Relaxed surfaces of K2TiMoN4 (Pca21)

Miller indices refer to the conventional cell with roughly a = 11.7 Å, b = 5.8 Å, c = 16.5 Å. A slab's termination, or an adsorbate's site, needn't be the most stable one. Unless it was free, the lattice is the bulk crystal's, which may come from another functional.

A (101) slab (32 K, 16 Mo, 64 N and 16 Ti atoms), relaxed in r2SCAN with the first 64 atoms held:
128
Lattice="5.7668 0 0 0 20.0005 0 0 0 33.5342" pbc="T T F"
K 0.266 5.801 12.5
K 2.835 0.765 12.592
K 2.835 10.848 12.708
K 5.5 15.946 12.705
N 5.271 2.012 13.161
N 3.167 6.907 13.179
N 5.481 13.103 13.326
N 3.378 17.969 13.336
K 0.032 9.153 13.749
K 3.124 4.06 13.751
K 0.032 19.224 13.848
K 2.643 14.191 13.935
Mo 0.144 2.433 14.843
Mo 2.921 7.435 14.937
N 0.285 4.276 14.979
N 1.806 1.646 15.055
N 3.378 9.223 15.102
Mo 5.623 12.623 15.11
N 1.157 16.979 15.119
Mo 2.921 17.535 15.078
N 1.031 11.21 15.332
N 1.157 7.213 15.449
N 3.997 16.158 15.684
N 3.96 12.163 15.784
N 3.997 6.408 16.037
N 4.735 1.758 16.104
Ti 0.04 5.808 16.082
Ti 2.729 10.733 16.058
N 0.496 14.072 16.063
Ti 0.04 15.917 16.236
N 3.167 19.02 16.156
Ti 3.038 0.915 16.314
K 5.5 9.15 17.22
K 2.932 4.115 17.312
K 2.932 14.198 17.428
K 0.266 19.296 17.425
N 0.496 5.362 17.881
N 2.6 10.257 17.899
N 0.285 16.452 18.046
N 2.389 1.318 18.056
K 2.643 7.41 18.471
K 5.735 12.503 18.469
K 5.735 2.573 18.568
K 3.124 17.541 18.655
Mo 5.623 5.783 19.563
N 5.481 7.626 19.699
Mo 2.845 10.785 19.656
N 4.61 0.328 19.839
Mo 2.845 0.885 19.798
N 3.96 4.995 19.775
N 2.389 12.572 19.822
Mo 0.144 15.972 19.83
N 4.735 14.56 20.052
N 4.61 10.562 20.169
N 1.77 19.508 20.404
N 1.806 15.513 20.504
N 1.031 5.107 20.824
Ti 5.727 9.158 20.802
N 1.77 9.758 20.756
Ti 3.038 14.083 20.778
N 5.271 17.422 20.783
N 2.6 2.37 20.876
Ti 2.729 4.265 21.034
Ti 5.727 19.267 20.955
K 5.448 2.597 8.074
K 2.814 17.278 8.082
K 0.498 12.509 8.236
K 2.804 8.037 8.27
N 2.644 3.475 8.475
N 0.39 18.588 8.482
N 0.364 9.634 8.586
N 2.401 14.506 8.588
K 0.013 5.85 9.117
K 2.556 0.762 9.245
K 0.071 15.872 9.403
K 3.261 10.947 9.512
Mo 2.894 4.08 10.121
Mo 5.589 19.071 10.08
N 5.64 0.964 10.22
N 2.483 5.944 10.206
Mo 0.243 9.253 10.329
N 4.685 13.515 10.268
Mo 2.901 14.167 10.253
N 3.814 18.468 10.295
N 4.707 3.84 10.589
N 4.823 7.813 10.621
N 1.967 8.836 10.948
N 1.796 12.805 10.947
Ti 0.029 2.481 11.329
N 1.819 3.094 11.325
Ti 3.113 7.367 11.28
N 5.351 10.719 11.31
N 2.73 15.726 11.29
N 0.939 18.263 11.386
Ti 0.001 12.552 11.477
Ti 2.697 17.598 11.545
K 2.844 7.444 21.918
K 0.253 12.502 21.874
K 5.518 2.635 22.024
K 2.789 17.52 22.074
N 5.261 8.637 22.626
N 3.2 13.644 22.666
N 3.37 4.731 22.802
N 5.541 19.886 22.791
K 3.058 10.686 23.396
K 5.651 15.839 23.38
K 2.702 0.851 23.516
K 0.121 5.817 23.465
Mo 0.104 9.008 24.282
N 0.233 10.856 24.428
Mo 2.847 13.991 24.401
N 1.281 3.452 24.517
Mo 2.99 4.187 24.483
N 1.79 8.218 24.487
Mo 5.676 19.307 24.496
N 1.167 17.938 24.559
N 1.03 13.693 24.701
N 3.222 15.787 24.744
N 4.183 2.831 24.917
N 4.011 18.659 25.005
Ti 5.696 12.396 25.38
N 3.912 12.85 25.407
Ti 2.728 17.431 25.376
Ti 0.092 2.498 25.546
N 4.673 8.313 25.507
N 0.483 0.713 25.557
N 3.135 5.652 25.603
Ti 3.041 7.487 25.634

A (100) slab (16 K, 8 Mo, 32 N and 8 Ti atoms), relaxed in r2SCAN with the first 44 atoms held:
64
Lattice="5.7668 0 0 0 16.3103 0 0 0 30.7864" pbc="T T F"
N 4.735 7.921 12.026
N 1.806 0.281 12.053
Mo 0.144 1.046 12.336
Ti 3.038 7.112 12.342
K 3.124 3.005 12.386
K 0.266 5.148 12.374
K 3.124 11.16 12.612
K 0.266 13.304 12.625
Mo 0.144 9.201 12.663
Ti 3.038 15.267 12.657
N 1.806 8.436 12.946
N 4.735 16.076 12.973
N 0.285 2.47 13.513
N 3.167 5.658 13.568
N 5.271 9.832 14.279
N 2.389 14.588 14.31
N 1.77 11.752 15.177
N 4.61 12.748 15.191
K 2.932 0.989 15.322
Ti 0.04 3.081 15.299
Mo 2.921 5.071 15.306
K 0.032 7.159 15.332
K 2.835 9.144 15.465
Ti 5.727 11.237 15.487
Mo 2.845 13.226 15.48
K 5.735 15.315 15.454
N 3.997 3.597 15.609
N 1.157 4.593 15.596
N 0.496 1.676 16.508
N 3.378 6.433 16.476
N 2.6 13.813 17.219
N 5.481 10.625 17.273
N 3.96 0.281 17.84
N 1.031 7.921 17.814
Mo 5.623 1.046 18.123
Ti 2.729 7.112 18.13
K 2.643 3.005 18.174
K 5.5 5.148 18.161
K 2.643 11.16 18.4
K 5.5 13.304 18.413
Ti 2.729 15.267 18.444
Mo 5.623 9.201 18.451
N 3.96 8.436 18.734
N 1.031 16.076 18.76
N 2.641 5.654 8.035
K 0.103 7.242 9.396
K 2.808 0.944 9.634
Mo 2.896 5.033 9.6
Ti 0.047 3.16 9.661
N 1.813 3.419 9.874
N 4.77 4.601 9.889
N 5.27 1.627 10.704
N 2.323 6.336 10.791
N 0.275 10.662 11.638
N 5.492 2.507 19.148
N 3.444 14.491 19.996
N 0.497 9.783 20.082
N 3.954 11.575 20.912
N 0.996 12.756 20.897
Ti 5.719 11.315 21.125
K 2.959 9.099 21.153
Mo 2.871 13.188 21.186
K 5.663 15.397 21.39
N 3.125 13.809 22.751

A (012) slab (48 K, 24 Mo, 96 N and 24 Ti atoms), relaxed in r2SCAN with the first 72 atoms held:
192
Lattice="11.5755 0 0 0 19.9763 0 0 0 29.6856" pbc="T T F"
K 8.807 5.938 12.053
K 8.556 15.926 12.053
K 11.504 0.885 12.279
K 5.859 10.873 12.279
K 5.716 0.829 12.358
K 0.071 10.818 12.358
K 3.02 5.631 12.489
K 2.768 15.619 12.489
Ti 8.839 2.606 13.366
Ti 5.882 7.495 13.432
Ti 8.524 12.594 13.366
Ti 11.481 17.484 13.432
N 4.705 3.356 13.48
N 11.373 5.57 13.536
Ti 0.094 7.449 13.497
N 1.083 13.345 13.48
N 5.99 15.558 13.536
Ti 5.693 17.437 13.497
N 8.235 0.813 13.606
Ti 3.051 2.428 13.618
N 7.668 8.136 13.584
N 9.128 10.801 13.606
Ti 2.736 12.416 13.618
N 9.695 18.124 13.584
N 4.673 8.906 13.871
N 1.115 18.894 13.871
N 7.613 3.867 14.1
N 1.88 7.806 14.05
N 9.75 13.855 14.1
N 3.908 17.795 14.05
N 10.492 2.786 14.287
N 6.871 12.774 14.287
N 3.367 0.787 14.537
Mo 8.845 9.217 14.522
N 2.421 10.775 14.537
Mo 8.518 19.205 14.522
N 1.825 3.54 14.562
Mo 5.874 4.205 14.639
N 5.572 6.029 14.612
N 3.962 13.528 14.562
Mo 11.489 14.193 14.639
N 0.216 16.017 14.612
Mo 0.087 4.161 14.701
N 10.461 8.333 14.68
Mo 5.701 14.149 14.701
N 6.902 18.321 14.68
Mo 3.058 9.051 14.757
Mo 2.73 19.039 14.757
K 8.794 6.009 15.666
K 8.569 15.997 15.666
K 0.061 0.795 15.844
K 5.849 0.831 15.792
K 5.727 10.783 15.844
K 11.514 10.819 15.792
K 3.007 5.731 16.059
K 2.781 15.719 16.059
N 8.208 9.584 16.221
N 9.155 19.572 16.221
N 5.585 3.576 16.356
N 11.359 4.744 16.43
N 0.202 13.564 16.356
N 6.004 14.732 16.43
N 3.341 8.716 16.556
N 2.447 18.704 16.556
K 8.807 2.609 16.762
K 8.556 12.597 16.762
K 5.859 7.544 16.987
K 11.504 17.532 16.987
K 0.071 7.488 17.066
K 5.716 17.476 17.066
K 3.02 2.301 17.197
K 2.768 12.289 17.197
K 2.962 18.866 8.05
N 8.455 3.985 8.713
Ti 8.858 5.775 8.731
N 4.617 6.747 8.727
Ti 5.923 10.822 8.745
Ti 8.659 15.97 8.74
N 1.203 16.497 8.674
N 5.923 18.942 8.724
Ti 11.561 0.861 8.816
N 11.335 8.892 8.796
N 7.552 11.62 8.813
Ti 5.739 0.789 8.912
Ti 0.083 10.686 8.909
Ti 3.097 5.79 9.027
N 9.218 14.265 9.01
Ti 2.755 15.589 9.007
N 1.171 2.238 9.087
N 4.619 12.036 9.161
N 4.01 1.129 9.398
N 9.882 1.269 9.357
N 9.867 17.189 9.399
N 7.567 6.793 9.538
N 10.432 6.112 9.597
N 1.722 11.081 9.601
N 7.043 16.23 9.58
N 0.582 19.259 9.582
N 4.038 16.751 9.669
N 3.38 4.147 9.837
N 5.892 9.325 9.821
Mo 8.807 12.602 9.765
Mo 0.084 17.465 9.81
Mo 8.61 2.53 9.855
N 1.793 6.754 9.877
Mo 5.864 7.456 9.904
N 10.372 11.595 9.862
Mo 5.735 17.51 9.906
N 6.973 1.63 9.98
Mo 2.766 2.401 10.021
Mo 0.067 7.479 9.965
N 2.521 14.07 9.989
Mo 3.05 12.281 10.119
K 8.743 9.301 10.798
K 5.744 14.147 10.942
K 11.53 14.123 10.938
K 8.589 19.231 10.889
K 0.077 4.146 11.028
K 5.907 4.157 10.996
K 3.034 8.97 11.263
N 8.217 12.888 11.435
N 9.069 3.108 11.486
N 0.333 17.001 11.538
K 2.833 19.026 11.461
N 5.444 6.952 11.579
N 11.377 8.07 11.64
N 5.894 18.072 11.611
N 2.442 2.074 11.76
N 3.421 11.968 11.834
Ti 8.568 9.331 18.123
Ti 8.882 19.14 18.126
N 4.715 0.136 18.151
Ti 6.048 4.172 18.19
N 7.798 4.872 18.184
N 6.149 12.279 18.181
Ti 11.569 14.118 18.236
N 8.316 17.355 18.206
N 11.384 2.247 18.299
Ti 0.117 4.114 18.262
Ti 5.765 14.104 18.296
Ti 2.759 9.057 18.415
N 1.074 9.877 18.388
Ti 3.14 19.102 18.366
N 9.293 7.619 18.496
N 9.706 10.762 18.538
N 9.79 14.663 18.476
N 1.168 15.554 18.638
N 1.928 4.415 18.664
N 4.845 5.49 18.772
N 3.998 14.354 18.931
N 10.551 19.35 18.956
N 7.675 0.25 19.063
N 6.992 9.485 19.131
N 4.03 10.213 19.167
N 3.56 17.438 19.153
Mo 8.916 5.952 19.299
N 2.617 7.415 19.318
Mo 8.616 15.854 19.323
N 1.904 0.116 19.408
Mo 5.924 0.83 19.448
N 5.929 2.722 19.409
Mo 5.767 10.901 19.418
Mo 11.375 10.888 19.378
N 0.367 12.707 19.422
Mo 0.116 0.783 19.465
N 10.573 5.011 19.509
Mo 3.118 5.603 19.521
N 6.944 14.963 19.522
Mo 2.838 15.718 19.516
K 8.901 2.683 20.066
K 8.485 12.615 20.206
K 6.106 17.593 20.294
K 0.163 17.467 20.366
K 0.258 7.64 20.525
K 5.366 7.774 20.525
K 3.267 2.29 20.592
K 2.729 11.972 20.732
N 8.153 6.226 20.864
N 9.26 16.363 20.896
N 5.432 0.246 21.041
N 11.216 10.269 21.014
N 11.255 1.259 21.11
N 5.916 11.524 21.06
N 3.201 5.127 21.221
K 8.703 9.018 21.277
N 2.591 15.618 21.273
K 5.951 4.617 21.426
K 11.53 14.51 21.433
K 9.052 19.31 21.367
K 0.542 3.955 21.519
K 5.233 14.125 21.549
K 3.188 18.679 21.609

A (010) slab (32 K, 16 Mo, 64 N and 16 Ti atoms), relaxed in r2SCAN with the first 56 atoms held:
128
Lattice="11.5755 0 0 0 16.3103 0 0 0 27.7435" pbc="T T F"
N 4.673 6.479 11.895
N 1.115 14.634 11.895
K 8.807 3.007 12.124
N 7.668 5.685 12.105
K 8.556 11.162 12.124
N 9.695 13.84 12.105
Mo 8.845 7.109 12.247
Mo 8.518 15.264 12.247
K 0.061 0.996 12.422
K 5.849 0.996 12.358
Ti 0.094 5.074 12.43
Ti 5.882 5.074 12.35
K 5.727 9.151 12.422
K 11.514 9.151 12.358
Ti 5.693 13.229 12.43
Ti 11.481 13.229 12.35
Mo 3.058 7.109 12.534
Mo 2.73 15.264 12.534
K 3.02 3.007 12.657
N 1.88 5.685 12.676
K 2.768 11.162 12.657
N 3.908 13.84 12.676
N 10.461 6.479 12.886
N 6.902 14.634 12.886
N 9.155 0.234 13.422
N 8.208 8.39 13.422
N 11.373 3.562 13.547
N 5.99 11.717 13.547
N 5.572 4.558 14.161
N 3.341 7.874 14.197
N 0.216 12.713 14.161
N 2.447 16.029 14.197
N 4.705 1.722 14.78
N 1.083 9.878 14.78
N 7.613 2.497 14.99
K 8.794 5.15 15.033
N 9.75 10.652 14.99
K 8.569 13.305 15.033
Ti 8.839 1.043 15.119
Ti 8.524 9.198 15.119
Mo 5.874 3.084 15.236
K 5.859 7.166 15.225
Mo 11.489 11.239 15.236
K 11.504 15.321 15.225
Mo 0.087 3.084 15.312
K 0.071 7.166 15.322
Mo 5.701 11.239 15.312
K 5.716 15.321 15.322
Ti 3.051 1.043 15.428
Ti 2.736 9.198 15.428
K 3.007 5.15 15.514
K 2.781 13.305 15.514
N 1.825 2.497 15.557
N 3.962 10.652 15.557
N 10.492 1.722 15.768
N 6.871 9.878 15.768
K 3.082 3.69 7.545
K 2.706 11.845 7.545
N 0.312 3.878 7.971
N 5.476 12.033 7.971
N 5.949 4.733 8.569
N 11.414 12.888 8.569
N 4.832 1.906 8.857
N 0.956 10.061 8.857
K 8.871 5.133 9.117
K 8.492 13.288 9.117
K 5.197 7.281 9.389
K 0.591 15.436 9.389
Ti 8.912 1.168 9.473
Mo 0.271 3.174 9.544
Mo 6.049 3.24 9.459
Ti 8.451 9.323 9.473
Mo 5.517 11.329 9.544
Mo 11.314 11.395 9.459
N 7.866 2.652 9.561
K 0.375 6.982 9.588
N 9.498 10.807 9.561
K 5.413 15.137 9.588
N 10.663 1.601 9.671
N 6.7 9.756 9.671
N 2.061 2.649 9.96
N 3.727 10.804 9.96
Ti 3.669 1.867 10.287
Ti 2.118 10.022 10.287
N 9.09 7.874 10.537
N 8.274 16.029 10.537
N 11.253 4.533 10.693
N 6.11 12.688 10.693
N 5.262 3.439 11.203
N 0.526 11.594 11.203
N 3.417 0.243 11.323
N 2.37 8.398 11.323
N 9.062 7.772 16.227
N 8.301 15.927 16.227
N 11.331 4.494 16.506
N 6.032 12.649 16.506
N 3.45 0.188 17.042
N 5.644 3.559 17.049
N 2.337 8.343 17.042
N 0.144 11.714 17.049
K 8.769 2.921 17.734
K 8.594 11.076 17.734
N 4.824 6.564 17.788
N 0.964 14.719 17.788
Ti 5.983 5.183 17.98
Mo 8.957 7.235 17.996
Ti 11.38 13.338 17.98
Mo 8.406 15.391 17.996
Ti 0.197 5.318 18.146
N 7.701 5.735 18.143
Ti 5.591 13.473 18.146
N 9.662 13.89 18.143
K 2.766 2.738 18.232
K 3.022 10.893 18.232
Mo 3.071 7.168 18.294
Mo 2.717 15.323 18.294
N 1.973 5.576 18.459
N 10.723 6.731 18.505
N 3.815 13.731 18.459
N 6.64 14.887 18.505
K 5.57 0.888 18.92
K 0.218 9.043 18.92
N 8.835 0.447 18.983
N 8.528 8.602 18.983
K 11.352 0.035 19.748
N 3.235 8.12 19.731
K 6.011 8.191 19.748
N 2.553 16.275 19.731
